Relaxed structures from a DFT study of the gas-phase oxidative addition Ru(CO)3 + CH4 → RuH(CH3)(CO)3

They can include metastable forms and fragments. Learned potentials proposed many of the starting structures.

A free molecule (4 C, 4 H, 3 O and 1 Ru atoms, singlet), relaxed in ωB97X-D3(BJ):
12
pbc="F F F"
Ru -0.194 -0.402 0.226
C 1.166 1.215 -0.063
H 0.728 2.223 -0.007
H 1.87 1.118 0.792
H 1.769 1.174 -0.983
C -1.362 -1.902 0.594
O -2.065 -2.781 0.787
C -1.328 0.921 1.079
O -2.002 1.744 1.477
C 0.93 -1.356 -1.035
O 1.554 -1.841 -1.852
H -1.065 -0.114 -1.016

The reactants' complex (4 C, 4 H, 3 O and 1 Ru atoms, singlet), relaxed in ωB97X-D3(BJ):
12
pbc="F F F"
Ru -0.316 -0.445 0.143
C 0.787 -1.665 -0.896
O 1.418 -2.405 -1.491
C -1.491 0.642 1.25
O -2.192 1.253 1.909
C -1.337 -1.898 0.621
O -1.977 -2.806 0.921
C 1.017 1.458 -0.489
H 1.89 1.41 -1.15
H 0.83 2.484 -0.152
H 0.122 1.131 -1.087
H 1.25 0.841 0.422
